Relaxed structures from a DFT study of these cases:
- an inhibitor layer of methanethiol (bound by MeSH → CH3S* + ½ H2) on bare TiN(100)
- a full inhibitor layer of methanethiol (bound by MeSH → CH3S* + ½ H2) on bare TiN(100)

They can include metastable forms and reference structures, such as a clean host or a free molecule. Learned potentials proposed many of the starting structures, and made any amorphous part.

A slab (C10H30N80S10Ti80), relaxed in r2SCAN+rVV10 with the first 80 atoms held:
210
Lattice="13.3585 0 0 0 13.3585 0 0 0 22.5" pbc="T T F"
N 0 0 6
N 6.679 0 6
Ti 4.676 0.668 6
Ti 11.355 0.668 6
N 2.672 1.336 6
N 9.351 1.336 6
Ti 0.668 2.004 6
Ti 7.347 2.004 6
N 5.343 2.672 6
N 12.023 2.672 6
Ti 3.34 3.34 6
Ti 10.019 3.34 6
N 1.336 4.008 6
N 8.015 4.008 6
Ti 6.011 4.676 6
Ti 12.691 4.676 6
N 4.008 5.343 6
N 10.687 5.343 6
Ti 2.004 6.011 6
Ti 8.683 6.011 6
N 0 6.679 6
N 6.679 6.679 6
Ti 4.676 7.347 6
Ti 11.355 7.347 6
N 2.672 8.015 6
N 9.351 8.015 6
Ti 0.668 8.683 6
Ti 7.347 8.683 6
N 5.343 9.351 6
N 12.023 9.351 6
Ti 3.34 10.019 6
Ti 10.019 10.019 6
N 1.336 10.687 6
N 8.015 10.687 6
Ti 6.011 11.355 6
Ti 12.691 11.355 6
N 4.008 12.023 6
N 10.687 12.023 6
Ti 2.004 12.691 6
Ti 8.683 12.691 6
Ti 0 0 8.112
Ti 6.679 0 8.112
N 4.676 0.668 8.112
N 11.355 0.668 8.112
Ti 2.672 1.336 8.112
Ti 9.351 1.336 8.112
N 0.668 2.004 8.112
N 7.347 2.004 8.112
Ti 5.343 2.672 8.112
Ti 12.023 2.672 8.112
N 3.34 3.34 8.112
N 10.019 3.34 8.112
Ti 1.336 4.008 8.112
Ti 8.015 4.008 8.112
N 6.011 4.676 8.112
N 12.691 4.676 8.112
Ti 4.008 5.343 8.112
Ti 10.687 5.343 8.112
N 2.004 6.011 8.112
N 8.683 6.011 8.112
Ti 0 6.679 8.112
Ti 6.679 6.679 8.112
N 4.676 7.347 8.112
N 11.355 7.347 8.112
Ti 2.672 8.015 8.112
Ti 9.351 8.015 8.112
N 0.668 8.683 8.112
N 7.347 8.683 8.112
Ti 5.343 9.351 8.112
Ti 12.023 9.351 8.112
N 3.34 10.019 8.112
N 10.019 10.019 8.112
Ti 1.336 10.687 8.112
Ti 8.015 10.687 8.112
N 6.011 11.355 8.112
N 12.691 11.355 8.112
Ti 4.008 12.023 8.112
Ti 10.687 12.023 8.112
N 2.004 12.691 8.112
N 8.683 12.691 8.112
N 6.679 0.019 10.243
Ti 11.352 0.609 10.207
Ti 4.632 0.705 10.219
N 9.351 1.336 10.233
Ti 0.711 1.965 10.219
Ti 7.349 2.063 10.207
N 5.347 2.688 10.25
N 12.023 2.652 10.243
Ti 3.345 3.341 10.247
Ti 10.003 3.388 10.2
Ti 6.007 4.68 10.219
Ti 12.682 4.674 10.233
Ti 1.992 6.005 10.236
Ti 8.699 5.959 10.226
N 6.679 6.695 10.246
Ti 11.35 7.297 10.19
Ti 4.628 7.383 10.237
N 9.351 8.015 10.236
Ti 0.715 8.647 10.237
Ti 7.352 8.732 10.191
N 12.023 9.335 10.246
Ti 3.351 10.025 10.237
Ti 10.002 10.072 10.227
Ti 6.02 11.356 10.232
Ti 12.695 11.351 10.22
Ti 8.699 12.643 10.2
Ti 1.998 12.689 10.248
N 2.671 1.336 10.286
N 1.333 3.993 10.268
N 8.009 4.02 10.286
N 10.688 5.335 10.285
N 4.002 5.356 10.267
N 13.352 6.665 10.255
N 2.672 8.015 10.291
N 5.35 9.365 10.255
N 1.341 10.673 10.267
N 8.014 10.695 10.283
N 4.009 12.037 10.269
N 10.693 12.011 10.288
N 13.355 13.342 10.25
Ti 6.684 0.014 12.204
Ti 9.351 1.338 12.192
Ti 12.017 2.656 12.203
Ti 6.675 6.685 12.21
N 11.307 7.364 12.222
Ti 9.351 8.015 12.201
N 7.395 8.665 12.223
Ti 12.026 9.345 12.209
N 4.716 0.728 12.262
N 11.306 0.688 12.289
N 0.625 1.943 12.265
N 7.394 1.988 12.29
Ti 5.362 2.726 12.347
N 10.038 3.295 12.258
N 3.386 3.356 12.338
N 12.686 4.595 12.325
N 6.002 4.758 12.274
N 1.938 5.987 12.287
Ti 13.326 6.636 12.349
N 4.712 7.403 12.32
N 0.631 8.627 12.32
Ti 5.375 9.396 12.349
N 3.405 10.044 12.287
N 12.7 11.271 12.277
N 6.016 11.435 12.324
N 1.957 12.674 12.339
N 8.663 12.736 12.258
Ti 13.34 13.301 12.348
Ti 1.357 3.933 12.367
Ti 3.96 5.405 12.371
N 8.664 6.05 12.353
N 10.038 9.979 12.351
Ti 1.384 10.622 12.371
Ti 3.983 12.098 12.368
Ti 8.008 3.997 12.643
Ti 10.691 5.343 12.641
Ti 8.012 10.685 12.641
Ti 10.696 12.035 12.635
Ti 2.672 1.337 12.702
Ti 2.673 8.014 12.689
S 12.029 6.488 14.538
S 6.666 9.545 14.539
S 3.763 0.046 14.591
S 1.588 2.63 14.589
S 6.336 3.441 14.568
S 9.538 4.295 14.612
S 3.124 6.353 14.58
S 2.223 9.673 14.58
S 9.162 11.732 14.606
S 12.368 12.607 14.575
H 7.471 1.321 14.875
H 12.225 1.61 15.127
H 8.44 6.39 15.129
H 5.28 7.314 15.136
H 0.077 8.693 15.143
H 13.053 4.411 15.243
H 10.366 9.701 15.152
H 3.699 3.583 15.295
H 5.748 11.668 15.25
H 1.66 12.43 15.292
H 10.664 0.767 15.382
C 11.748 0.696 15.485
C 6.957 2.035 15.526
C 12.704 5.315 15.742
C 8.869 5.571 15.712
C 4.446 6.89 15.694
C 0.907 9.13 15.698
C 9.821 10.461 15.717
C 5.992 10.724 15.738
C 2.81 3.201 15.796
C 2.538 12.831 15.795
H 6.117 1.532 16.005
H 0.189 5.786 16.249
H 8.994 9.984 16.243
H 5.081 10.303 16.165
H 7.665 2.388 16.276
H 8.088 5.13 16.331
H 4.79 6.024 16.262
H 9.671 5.964 16.336
H 0.554 9.996 16.261
H 2.237 0.314 16.419
H 3.091 2.363 16.435
H 2.365 3.995 16.396
H 4.059 7.651 16.372
H 1.302 8.377 16.381
H 10.5 10.933 16.426
H 2.99 12.052 16.409
H 11.996 0.582 16.541
H 11.934 5.054 16.468
H 6.725 10.901 16.525
